Relaxed structures: amorphous Mo79Ti21

A learned potential made each cell by melting and quenching, and DFT then relaxed it at 0 K.

A cell of the glass, with its volume free (Mo79Ti21), relaxed in r2SCAN:
100
Lattice="11.755 0 0 0 11.755 0 0 0 11.755" pbc="T T T"
Ti 10.668 10.273 0.041
Mo 0.253 3.851 0.113
Mo 2.944 4.059 0.349
Mo 8.085 9.447 0.312
Mo 5.229 5.961 0.424
Mo 1.243 1.609 0.55
Mo 5.652 8.695 0.465
Mo 5.458 3.109 0.599
Mo 3.095 7.4 0.934
Mo 8.371 0.059 1.244
Mo 5.381 11.73 1.193
Ti 10.191 7.776 1.364
Mo 2.438 11.281 1.374
Mo 7.894 2.6 1.546
Mo 7.478 5.223 1.692
Mo 0.858 6.158 1.692
Ti 1.011 9.017 1.846
Ti 10.081 4.969 1.927
Mo 3.695 2.091 2.062
Mo 11.379 11.322 2.266
Mo 7.629 7.719 2.413
Mo 3.939 9.538 2.355
Ti 10.59 2.133 2.524
Mo 1.094 3.629 2.637
Ti 3.308 5.021 2.703
Mo 5.23 7.062 2.844
Mo 9.625 9.692 2.98
Mo 6.664 10.263 2.965
Mo 5.625 4.125 3.141
Ti 1.628 0.979 3.233
Ti 6.18 1.416 3.577
Ti 2.569 7.441 3.628
Mo 11.706 7.309 3.824
Mo 8.298 3.646 3.946
Mo 8.715 0.183 4.048
Mo 4.085 11.615 3.985
Mo 9.244 6.781 4.286
Mo 1.856 9.978 4.31
Mo 10.875 4.566 4.378
Mo 3.46 2.854 4.652
Mo 4.752 8.774 4.792
Mo 11.305 11.544 4.815
Ti 6.814 6.346 4.93
Mo 0.64 2.43 5.04
Mo 7.909 9.075 5.062
Mo 1.686 5.094 5.263
Mo 4.133 5.855 5.268
Mo 9.884 2.079 5.501
Mo 6.006 3.767 5.593
Mo 10.816 8.872 5.653
Ti 6.317 11.087 5.81
Mo 2.157 0.564 5.885
Mo 7.546 1.728 6.129
Mo 1.766 7.909 6.161
Mo 8.629 4.585 6.379
Mo 11.096 6.212 6.457
Mo 3.621 10.228 6.54
Mo 4.727 1.368 6.565
Ti 9.167 11.243 6.839
Mo 6.213 8.528 6.925
Mo 11.202 3.715 7.039
Mo 0.768 10.297 7.03
Mo 8.757 7.501 7.132
Mo 1.959 2.729 7.44
Mo 4.07 4.196 7.357
Mo 11.51 0.894 7.46
Mo 4.124 7.292 7.567
Ti 6.412 5.839 7.774
Mo 2.067 5.751 7.899
Mo 6.74 3.315 8.136
Mo 6.846 0.614 8.419
Mo 7.775 9.86 8.474
Mo 11.671 7.393 8.568
Ti 2.589 0.274 8.655
Ti 9.209 2.497 8.687
Mo 2.214 9.018 8.738
Mo 4.829 10.391 8.67
Mo 9.046 5.534 8.807
Mo 10.814 9.795 8.786
Mo 11.564 4.677 9.226
Mo 4.738 2.283 9.371
Mo 11.738 2.008 9.68
Ti 6.426 7.944 9.72
Mo 2.301 3.356 9.837
Mo 4.536 5.083 9.818
Ti 9.211 11.577 9.88
Mo 9.455 8.253 10.088
Mo 3.845 7.576 10.156
Mo 0.78 11.288 10.317
Ti 7.01 4.32 10.524
Ti 1.79 6.085 10.624
Mo 6.302 10.931 10.715
Mo 7.339 1.608 10.861
Mo 3.716 0.949 11.119
Mo 10.83 6.209 11.138
Mo 0.694 8.375 11.059
Ti 3.341 10.017 11.141
Mo 9.459 3.795 11.241
Ti 8.124 6.629 11.493
Mo 10.262 1.303 11.727

A cell of the glass, with its volume free (Mo79Ti21), relaxed in r2SCAN:
100
Lattice="11.7379 0 0 0 11.7379 0 0 0 11.7379" pbc="T T T"
Mo 3.221 11.274 0.125
Mo 3.852 8.807 0.172
Mo 11.178 11.188 0.25
Ti 2.455 4.725 0.507
Mo 7.036 5.572 0.472
Mo 11.722 6.357 0.718
Mo 0.449 2.959 0.85
Mo 8.099 3.235 0.966
Mo 5.144 3.464 1.198
Mo 1.247 9.132 1.212
Ti 6.057 10.527 1.175
Mo 10.173 1.444 1.395
Mo 10.316 8.853 1.436
Mo 7.749 8.345 1.676
Ti 1.362 0.264 1.927
Ti 4.25 0.922 2.033
Mo 5.3 7.692 1.98
Mo 8.579 11.092 2.042
Mo 9.103 6.204 2.063
Mo 2.604 7.082 2.205
Mo 6.97 1.479 2.365
Mo 10.414 4.218 2.631
Mo 2.688 2.868 2.658
Mo 3.755 9.952 2.757
Mo 4.704 5.24 2.857
Mo 1.173 4.817 3.018
Ti 11.668 7.207 3.158
Mo 7.255 4.248 3.321
Ti 10.929 11.038 3.446
Mo 0.247 2.047 3.591
Mo 9.13 2.104 3.67
Mo 9.363 8.83 3.888
Mo 1.645 9.348 3.942
Mo 5.712 0.031 4.013
Mo 6.514 9.331 3.963
Ti 7.049 6.879 4.07
Mo 4.724 2.81 4.199
Mo 2.83 0.503 4.274
Ti 4.043 7.474 4.511
Mo 8.385 11.473 4.642
Mo 9.752 6.276 4.696
Mo 2.892 4.907 4.95
Ti 11.466 4.249 5.371
Mo 1.262 6.793 5.414
Mo 4.162 10.216 5.355
Mo 0.744 11.449 5.511
Ti 6.897 2.155 5.622
Mo 8.602 4.179 5.567
Mo 10.344 1.737 5.744
Ti 1.936 2.492 5.708
Ti 5.696 5.109 5.657
Mo 11.382 8.689 5.822
Mo 8.449 8.751 6.237
Mo 6.712 11 6.429
Mo 4.507 1.124 6.494
Mo 5.581 8.022 6.5
Mo 10.016 10.891 6.614
Ti 2.519 9.014 6.701
Ti 7.872 6.311 6.947
Mo 3.478 6.33 7.085
Mo 10.604 6.359 7.112
Mo 4.251 3.659 7.166
Mo 2.378 0.001 7.418
Mo 1.162 4.617 7.516
Ti 11.716 1.571 7.811
Mo 8.721 1.449 7.912
Mo 7.014 3.842 7.894
Mo 4.83 10.284 7.989
Mo 0.368 10.276 8.106
Ti 9.961 3.936 8.173
Ti 1.175 7.547 8.279
Mo 6.229 1.307 8.596
Mo 2.589 2.47 8.573
Mo 9.95 8.569 8.553
Mo 7.904 10.759 8.583
Mo 5.668 5.878 8.729
Ti 7.077 8.358 8.7
Mo 4.076 7.877 9.195
Mo 2.717 5.202 9.436
Mo 3.989 0.645 9.527
Mo 8.371 5.918 9.492
Mo 10.272 11.381 9.51
Mo 2.463 9.864 9.732
Ti 11.382 6.079 9.77
Mo 0.548 3.49 10.06
Ti 4.868 3.612 10.114
Mo 1.068 0.611 10.209
Mo 7.644 3.316 10.199
Mo 10.176 2.106 10.436
Mo 5.625 10.411 10.362
Mo 11.537 8.933 10.617
Mo 8.055 0.602 11.025
Mo 1.946 7.23 10.989
Mo 6.362 7.892 11.126
Mo 8.559 9.816 11.111
Mo 9.274 7.339 11.202
Ti 9.898 4.572 11.445
Mo 5.66 1.34 11.545
Mo 2.847 2.128 11.614
Mo 4.474 6.096 11.585

A cell of the glass, with its volume free (Mo79Ti21), relaxed in r2SCAN:
100
Lattice="11.753 0 0 0 11.753 0 0 0 11.753" pbc="T T T"
Mo 9.271 0.298 0.392
Mo 6.921 4.429 0.656
Mo 7.684 7.26 0.687
Ti 5.567 2.311 0.829
Mo 1.417 8.536 0.771
Mo 0.504 11.253 0.798
Mo 4.961 11.438 0.947
Mo 2.31 1.283 1.038
Mo 9.656 5.162 1.182
Mo 5.301 6.231 1.21
Mo 10.287 9.562 1.209
Mo 3.263 3.528 1.33
Mo 2.613 6 1.383
Mo 7.37 9.837 1.555
Ti 0.482 3.614 1.794
Mo 0.017 6.741 1.898
Ti 4.371 8.631 1.862
Ti 7.369 0.757 2.178
Mo 9.302 2.977 2.314
Mo 10.798 0.732 2.485
Mo 2.85 10.467 2.661
Mo 7.724 5.256 3.004
Mo 4.423 1.23 3.077
Ti 9.375 7.811 3.067
Mo 4.766 4.148 3.226
Mo 11.689 9.681 3.276
Mo 6.456 7.446 3.396
Ti 2.017 7.964 3.384
Mo 5.706 10.465 3.446
Mo 9.029 10.694 3.522
Ti 1.429 0.38 3.618
Mo 10.563 5.093 3.747
Mo 1.624 5.197 3.745
Mo 6.864 2.795 3.787
Mo 2.374 2.804 3.936
Mo 4.169 6.422 3.99
Mo 11.494 2.495 4.349
Ti 8.992 1.419 4.573
Mo 11.689 7.205 4.836
Mo 4.129 8.784 4.807
Mo 7.418 9.307 4.924
Mo 6.441 0.547 5.073
Mo 3.689 11.54 5.189
Mo 8.369 6.643 5.275
Mo 6.23 4.793 5.358
Mo 1.421 9.81 5.438
Mo 11.034 11.579 5.364
Mo 9.082 3.919 5.457
Ti 4.541 2.402 5.801
Ti 10.213 9.033 5.866
Mo 3.322 4.551 6.085
Mo 2.185 6.823 6.094
Ti 0.335 4.041 6.161
Ti 1.553 1.504 6.334
Mo 5.451 6.994 6.619
Mo 8.323 11.303 6.564
Mo 10.386 6.095 6.736
Mo 5.586 10.327 6.715
Mo 7.432 2.56 6.769
Mo 10.355 1.67 7.019
Mo 7.844 8.291 7.223
Mo 3.203 9.158 7.182
Ti 7.642 5.379 7.743
Mo 3.118 0.166 7.757
Mo 0.631 8.09 7.825
Mo 0.607 10.961 7.754
Mo 5.23 4.144 7.991
Mo 5.865 1.026 8.085
Mo 2.987 3.018 8.301
Mo 9.963 10.232 8.254
Mo 9.757 3.801 8.364
Ti 0.802 5.208 8.412
Ti 3.325 6.355 8.546
Mo 5.189 8.39 8.732
Mo 0.275 2.513 8.85
Mo 7.215 10.276 8.849
Mo 8.535 1.03 9.014
Mo 10.33 6.92 9.037
Mo 2.303 9.162 9.543
Mo 4.597 10.95 9.581
Mo 6.824 3.186 9.684
Mo 7.886 7.743 9.771
Mo 10.849 0.358 9.874
Ti 1.778 0.511 10.049
Mo 6.001 6.106 10.093
Ti 11.596 9.482 10.291
Mo 8.64 5.205 10.406
Mo 4.061 1.638 10.5
Mo 1.098 6.789 10.493
Ti 4.307 4.521 10.71
Ti 1.812 3.626 10.8
Mo 11.184 4.648 10.829
Ti 6.791 0.31 10.916
Mo 8.774 9.882 10.862
Ti 3.731 7.449 11.089
Mo 8.749 2.664 11.315
Mo 5.967 9.131 11.273
Mo 10.281 7.326 11.577
Mo 2.99 10.312 11.603
Mo 11.47 2.06 11.693
